Relaxed surfaces of BeZnSnSiN4 (I-4)

Miller indices refer to the conventional cell with roughly a = 4.5 Å, c = 8.5 Å. A slab's termination, or an adsorbate's site, needn't be the most stable one. Unless it was free, the lattice is the bulk crystal's, which may come from another functional.

A (110) slab (4 Be, 16 N, 4 Si, 4 Sn and 4 Zn atoms), relaxed in r2SCAN with the first 14 atoms held:
32
Lattice="5.322 0 0 -1.6186 5.0699 0 0 0 25.6045" pbc="T T F"
Zn 2.661 0 10.444
Si -0.809 2.535 10.444
N 4.536 0.788 10.608
N 3.762 3.287 11.84
Be 0 0 12.013
Sn 1.852 2.535 12.013
N 1.717 0.486 12.186
N 4.332 0.509 13.418
Si 2.661 0 13.583
Zn -0.809 2.535 13.583
N 1.066 3.323 13.747
N 1.91 0.752 14.98
Sn 0 0 15.152
Be 1.852 2.535 15.152
N 4.329 0.574 7.188
Zn -0.615 2.443 7.41
N 1.053 3.329 7.429
Si 1.237 4.949 7.56
N 1.888 0.802 8.639
Be 1.866 2.557 8.78
Sn -1.579 5.046 8.871
N 3.566 3.022 9.043
N 0.86 3.051 10.278
N 3.576 3.013 15.322
N 0.852 3.075 16.583
Si -0.81 2.544 16.751
Zn 1.044 5.068 16.791
N 4.531 0.788 16.911
Be -1.419 4.983 18.037
N 3.744 3.318 18.107
Sn 1.95 2.4 18.217
N 1.649 0.475 18.5

A (110) slab (8 Be, 32 N, 8 Si, 8 Sn and 8 Zn atoms), relaxed in r2SCAN:
64
Lattice="6.2785 0 0 0 8.5951 0 0 0 26.8369" pbc="T T F"
N 4.672 3.239 7.268
N 1.501 7.607 7.324
Sn 3.562 8.044 7.326
Be 0.461 0.106 7.53
Zn 4.897 5.023 7.873
N 6.201 1.177 8.553
Si 4.749 2.215 8.632
N 3.092 5.683 8.575
Si 1.537 6.49 8.646
N 3.405 1.078 8.773
Zn 1.712 2.032 8.918
N 0.181 5.462 8.887
N 4.879 3.265 10.066
N 1.706 7.532 10.11
Be 0.024 4.376 10.226
Sn 3.182 4.452 10.239
Be 3.146 0.015 10.297
Sn 6.236 8.572 10.332
N 1.463 3.29 10.425
N 4.496 7.588 10.53
N 2.957 1.17 11.672
N 6.105 5.458 11.689
Si 1.576 2.233 11.846
Zn 4.7 2.226 11.809
Zn 1.569 6.5 11.857
Si 4.704 6.507 11.863
N 0.171 1.189 11.992
N 3.31 5.457 12.031
N 1.726 3.276 13.243
N 4.886 7.551 13.276
Be 0.005 0.069 13.43
Sn 3.155 0.067 13.408
Be 3.134 4.366 13.407
Sn 6.263 4.364 13.428
N 4.532 3.254 13.561
N 1.414 7.573 13.594
N 6.107 1.16 14.806
N 2.968 5.486 14.845
Zn 1.57 2.203 14.98
Si 4.713 2.209 14.974
Si 1.563 6.531 14.991
Zn 4.718 6.524 15.028
N 3.312 1.161 15.148
N 0.182 5.467 15.165
N 4.922 3.29 16.307
N 1.676 7.587 16.412
Sn 3.181 4.275 16.505
Be 6.272 4.312 16.54
Be 3.115 0.078 16.61
Sn 6.236 0.154 16.598
N 1.434 3.235 16.727
N 4.539 7.563 16.771
Zn 1.427 6.329 17.919
N 2.958 1.164 17.95
N 6.012 5.375 18.064
Si 1.602 2.193 18.191
Si 4.669 6.513 18.205
N 0.047 1.386 18.262
N 3.216 5.474 18.284
Zn 4.521 0.726 18.964
Be 2.678 4.403 19.307
N 1.638 3.309 19.513
Sn 5.855 3.746 19.511
N 4.746 7.536 19.569

A (102) slab (7 Be, 28 N, 7 Si, 7 Sn and 7 Zn atoms), relaxed in r2SCAN with the first 24 atoms held:
56
Lattice="4.4395 0 0 0 12.3577 0 0 0 23.8751" pbc="T T F"
N 1.116 4.587 10.228
N 1.348 1.357 10.434
Zn 0 2.889 10.412
Be 0 5.978 10.412
N 0.871 7.544 10.425
Si 0 9.068 10.412
Sn 0 12.157 10.412
N 1.104 10.424 10.559
N 3.336 9.171 11.772
Si 2.22 1.294 11.955
Sn 2.22 4.383 11.955
N 3.568 5.941 11.977
Zn 2.22 7.473 11.955
Be 2.22 10.562 11.955
N 3.091 12.128 11.969
N 3.324 2.65 12.103
N 1.116 1.398 13.316
Be 0 2.788 13.499
N 0.871 4.355 13.513
Si 0 5.878 13.499
Sn 0 8.967 13.499
N 1.348 10.525 13.521
Zn 0 12.057 13.499
N 1.104 7.234 13.647
N 0.984 7.857 7.175
N 1.282 4.549 7.346
N 0.826 10.712 7.305
N 1.135 1.227 7.386
Zn 0.173 6.178 7.418
Sn 0.132 2.936 7.461
Be 0.217 9.224 7.581
Si 0.206 12.181 7.572
N 3.322 0.061 8.66
Zn 2.24 10.664 8.726
N 3.059 2.958 8.838
Si 2.198 4.517 8.835
Sn 2.201 7.613 8.762
Be 2.256 1.405 8.86
N 3.542 9.172 8.912
N 3.297 5.842 8.957
N 3.319 5.98 14.882
Sn 2.218 1.117 15.072
N 3.438 2.779 15.058
Zn 2.195 4.347 15.072
Be 2.225 7.407 15.066
N 3.114 8.93 15.108
Si 2.206 10.445 15.116
N 3.343 11.811 15.168
Si 0.159 2.692 16.295
Be 0.181 11.937 16.261
N 1.127 10.673 16.383
N 0.771 1.168 16.535
Sn 0.125 5.932 16.548
Zn 0.268 8.991 16.5
N 1.4 7.41 16.672
N 0.936 4.081 16.771

A (213) slab (14 Be, 56 N, 14 Si, 14 Sn and 14 Zn atoms), relaxed in r2SCAN with the first 42 atoms held:
112
Lattice="9.9271 0 0 -1.9854 10.4572 0 0 0 25.7199" pbc="T T F"
Sn 4.964 2.827 10.812
Sn 3.971 8.056 10.812
N 3.264 1.705 11.122
N 2.271 6.933 11.122
Si 6.949 0.496 11.22
Si 5.956 5.724 11.22
Be 7.942 3.393 11.628
N 4.579 4.699 11.583
Be 6.949 8.621 11.628
N 3.586 9.927 11.583
N 6.663 2.143 11.754
N 5.671 7.371 11.754
Zn 0 1.061 12.036
Zn -0.993 6.29 12.036
N 7.333 5.024 12.052
N 6.341 10.253 12.052
Sn 0.993 3.958 12.444
Sn 0 9.187 12.444
N 9.22 2.836 12.754
N 8.227 8.064 12.754
Si 2.978 1.626 12.852
Si 1.985 6.855 12.852
N 1.601 0.601 13.214
N 0.608 5.83 13.214
Be 3.971 4.523 13.26
Be 2.978 9.752 13.26
N 2.692 3.273 13.386
N 1.7 8.502 13.386
N 4.355 0.927 13.684
Zn 5.956 2.192 13.668
N 3.363 6.155 13.684
Zn 4.964 7.42 13.668
Sn 6.949 5.089 14.076
Sn 5.956 10.318 14.076
N 5.249 3.966 14.386
N 4.257 9.195 14.386
Si 8.934 2.757 14.483
Si 7.942 7.986 14.483
N 7.557 1.732 14.846
N 6.565 6.961 14.846
Be 0.993 0.426 14.891
Be 0 5.654 14.891
Sn 2.295 5.62 6.732
Sn 2.813 0.716 7.009
N -0.736 4.755 7.11
N 1.867 7.585 7.434
Zn 0.077 8.228 7.406
N 0.212 4.736 7.797
N -0.609 9.895 7.878
Si 2.968 8.662 8.06
N 2.602 2.396 8.322
Si 3.89 3.401 8.279
N 3.739 5.094 8.309
N 2.696 10.293 8.32
Be 5.816 0.992 8.674
Sn 9.017 1.698 8.72
N 5.423 2.719 8.693
Be 4.855 6.252 8.673
N 4.4 7.922 8.703
Sn 7.97 6.988 8.812
Zn 6.963 4.021 8.942
Zn 5.932 9.287 9.046
N 7.194 0.582 9.482
N 6.239 5.812 9.463
Si -0.986 9.855 9.548
Si -0.029 4.58 9.731
N 8.574 3.53 9.914
N 7.581 8.763 9.908
Be 1.926 2.192 9.953
N -0.306 6.245 10.049
N 0.665 1.012 10.088
Be 0.827 7.425 10.331
N 1.4 3.9 10.392
Zn 2.933 5.16 10.399
N 0.397 9.062 10.397
Zn 1.928 10.379 10.356
N 8.68 4.413 14.947
N 7.684 9.635 14.922
N 0.372 2.049 15.334
Zn 1.923 3.284 15.28
N -0.616 7.287 15.326
Zn 0.93 8.547 15.307
Sn 3.982 0.949 15.689
Sn 3.049 6.219 15.775
N 1.346 5.082 15.955
N 0.29 10.344 16.004
Si 4.021 9.082 16.127
Si 5.012 3.929 16.17
N 3.611 2.866 16.456
N 2.589 8.107 16.453
N 5.699 0.3 16.647
Be 6.965 1.617 16.563
N 4.678 5.521 16.67
Be 5.84 6.792 16.702
N 6.382 3.168 16.853
N 5.33 8.4 16.946
Sn -0.076 2.105 17.448
Zn 7.713 4.424 17.37
Sn -1.157 7.489 17.421
Si 0.614 5.226 17.488
N 7.207 6.259 17.478
Zn 6.62 9.669 17.521
N 8.155 1.065 17.604
Be 2.775 2.456 17.697
Si -0.021 10.296 17.798
Be 1.629 8.048 17.868
N -0.352 4.023 18.049
N -1.456 9.382 18.021
N 0.656 6.756 18.121
N 1.73 1.502 18.243
Zn 2.897 10.351 18.317
N 1.299 9.5 18.554

A (213) slab (14 Be, 56 N, 14 Si, 14 Sn and 14 Zn atoms), relaxed in r2SCAN with the first 42 atoms held:
112
Lattice="9.9271 0 0 -1.9854 10.4572 0 0 0 25.7199" pbc="T T F"
Sn 4.964 2.827 10.812
Sn 3.971 8.056 10.812
N 3.264 1.705 11.122
N 2.271 6.933 11.122
Si 6.949 0.496 11.22
Si 5.956 5.724 11.22
Be 7.942 3.393 11.628
N 4.579 4.699 11.583
Be 6.949 8.621 11.628
N 3.586 9.927 11.583
N 6.663 2.143 11.754
N 5.671 7.371 11.754
Zn 0 1.061 12.036
Zn -0.993 6.29 12.036
N 7.333 5.024 12.052
N 6.341 10.253 12.052
Sn 0.993 3.958 12.444
Sn 0 9.187 12.444
N 9.22 2.836 12.754
N 8.227 8.064 12.754
Si 2.978 1.626 12.852
Si 1.985 6.855 12.852
N 1.601 0.601 13.214
N 0.608 5.83 13.214
Be 3.971 4.523 13.26
Be 2.978 9.752 13.26
N 2.692 3.273 13.386
N 1.7 8.502 13.386
N 4.355 0.927 13.684
Zn 5.956 2.192 13.668
N 3.363 6.155 13.684
Zn 4.964 7.42 13.668
Sn 6.949 5.089 14.076
Sn 5.956 10.318 14.076
N 5.249 3.966 14.386
N 4.257 9.195 14.386
Si 8.934 2.757 14.483
Si 7.942 7.986 14.483
N 7.557 1.732 14.846
N 6.565 6.961 14.846
Be 0.993 0.426 14.891
Be 0 5.654 14.891
Sn 2.282 5.612 6.737
Sn 2.813 0.716 7.01
N -0.749 4.801 7.13
N 1.863 7.581 7.44
Zn 0.074 8.228 7.407
N 0.209 4.747 7.81
N -0.61 9.896 7.879
Si 2.965 8.659 8.061
N 2.602 2.396 8.323
Si 3.89 3.4 8.279
N 3.737 5.092 8.312
N 2.695 10.291 8.32
Be 5.816 0.991 8.673
Sn 9.017 1.7 8.72
N 5.424 2.719 8.691
Be 4.854 6.251 8.674
N 4.399 7.921 8.704
Sn 7.972 6.985 8.817
Zn 6.967 4.023 8.938
Zn 5.932 9.287 9.046
N 7.194 0.581 9.482
N 6.238 5.812 9.464
Si -0.987 9.856 9.55
Si -0.029 4.579 9.728
N 8.573 3.529 9.92
N 7.581 8.763 9.91
Be 1.925 2.193 9.953
N 0.665 1.013 10.09
N -0.307 6.244 10.056
Be 0.827 7.424 10.331
N 1.399 3.9 10.394
Zn 2.933 5.16 10.395
N 0.396 9.062 10.399
Zn 1.928 10.38 10.354
N 7.68 9.635 14.932
N 8.671 4.41 14.968
N 0.374 2.05 15.331
Zn 1.927 3.281 15.279
N -0.615 7.283 15.326
Zn 0.932 8.542 15.308
Sn 3.985 0.942 15.69
Sn 3.052 6.215 15.774
N 1.348 5.08 15.948
N 0.292 10.338 16.004
Si 4.024 9.074 16.126
Si 5.014 3.919 16.168
N 3.609 2.86 16.454
N 2.592 8.101 16.452
N 5.703 0.291 16.649
Be 6.957 1.607 16.574
N 4.682 5.512 16.668
Be 5.847 6.778 16.69
N 6.377 3.154 16.843
N 5.336 8.381 16.928
Zn 7.767 4.405 17.242
Sn -0.062 2.091 17.447
N 7.229 6.232 17.431
Sn -1.14 7.471 17.435
Si 0.632 5.213 17.49
Zn 6.653 9.652 17.454
N 8.175 1.044 17.567
Be 2.78 2.443 17.698
Si -0.014 10.279 17.8
Be 1.642 8.038 17.871
N -0.335 4.008 18.043
N -1.441 9.36 18.025
N 0.675 6.741 18.128
N 1.739 1.486 18.246
Zn 2.903 10.345 18.32
N 1.309 9.489 18.558

A (112) slab (5 Be, 20 N, 5 Si, 5 Sn and 5 Zn atoms), relaxed in r2SCAN with the first 8 atoms held:
40
Lattice="5.322 0 0 0 6.2785 0 0 0 25.2078" pbc="T T F"
Be 1.619 0 12.21
Zn 4.28 1.57 12.21
Sn 1.619 3.139 12.21
Si 4.28 4.709 12.21
N 2.608 4.873 12.719
N 5.224 6.106 12.696
N 2.404 1.405 12.998
N 5.03 3.312 12.962
Sn 0.172 3.055 6.341
N 3.503 3.298 7.092
Zn 2.704 1.571 7.282
Si 2.729 4.74 7.275
N 1.047 4.849 7.402
Be 0.114 6.225 7.446
N 3.708 6.122 7.563
N 0.796 1.431 7.782
Si 0.827 1.627 9.532
Zn 0.82 4.66 9.614
Sn 3.478 0.029 9.772
Be 3.5 3.11 9.947
N 1.815 2.979 10.034
N 4.483 1.779 10.057
N 1.518 0.183 10.275
N 4.278 4.536 10.384
Si 2.427 1.549 14.791
Be 5.09 3.072 14.906
Zn 2.446 4.599 14.95
Sn 5.113 6.263 14.888
N 0.769 1.719 15.198
N 3.146 0.091 15.308
N 3.4 2.893 15.3
N 0.538 4.486 15.58
Si 0.598 4.503 17.385
Sn 3.3 2.877 17.476
N 1.318 3.021 17.916
N 4.27 4.611 17.878
N 1.603 5.812 17.886
Be 3.266 5.931 17.92
N 4.053 1.091 18.024
Zn 0.639 1.19 18.034

A (123) slab (7 Be, 28 N, 7 Si, 7 Sn and 7 Zn atoms), relaxed in r2SCAN with the first 22 atoms held:
56
Lattice="5.322 0 0 -1.8517 9.7529 0 0 0 25.5683" pbc="T T F"
Zn 0.809 2.175 10.677
N 0.629 8.605 11.044
Sn 3.47 0.659 11.085
N 3.335 7.421 11.386
N 0.833 5.819 11.505
Si -1.042 8.896 11.493
Be 1.619 7.38 11.901
N 3.529 3.987 12.036
Zn -1.042 5.865 12.309
N 0.629 2.542 12.676
Sn 1.619 4.349 12.717
N 3.335 1.358 13.018
Si 4.28 2.833 13.125
N -1.019 9.509 13.137
Be 1.619 1.318 13.533
N 1.677 7.677 13.668
Zn 2.428 9.555 13.941
N 4.099 6.233 14.308
Sn -0.233 8.039 14.349
N 1.483 5.048 14.65
N 4.303 3.446 14.769
Si 2.428 6.524 14.757
N 1.924 2.706 7.082
N 4.235 1.16 7.609
Zn 2.522 4.296 7.775
Sn 0.06 2.717 7.895
N 1.595 0.113 8.115
Be 3.441 9.663 8.067
Si 2.63 1.447 8.151
N 2.607 8.305 8.328
Zn 0.73 8.282 8.734
N 0.04 6.409 8.794
Sn 3.479 6.864 9.38
N 2.48 5.03 9.466
N -0.153 3.751 9.689
N 2.706 2.144 9.832
Si 0.761 5.287 9.838
Be 3.476 3.69 10.279
N 0.072 0.371 10.539
Be -0.269 5.018 15.098
N 1.659 1.629 15.276
Zn 2.448 3.529 15.576
N 4.079 0.153 15.943
Sn -0.23 1.936 16.031
N -0.422 8.774 16.328
Si 2.405 0.518 16.445
N 2.483 7.159 16.394
Be 3.194 8.657 16.421
N -0.221 5.488 17.049
Zn 0.614 7.232 16.995
N 2.226 4.035 17.648
Si 0.548 4.129 17.676
N 2.502 1.261 17.929
N -0.473 2.831 17.867
Be 3.175 2.68 18.049
Sn 3.233 5.945 18.081
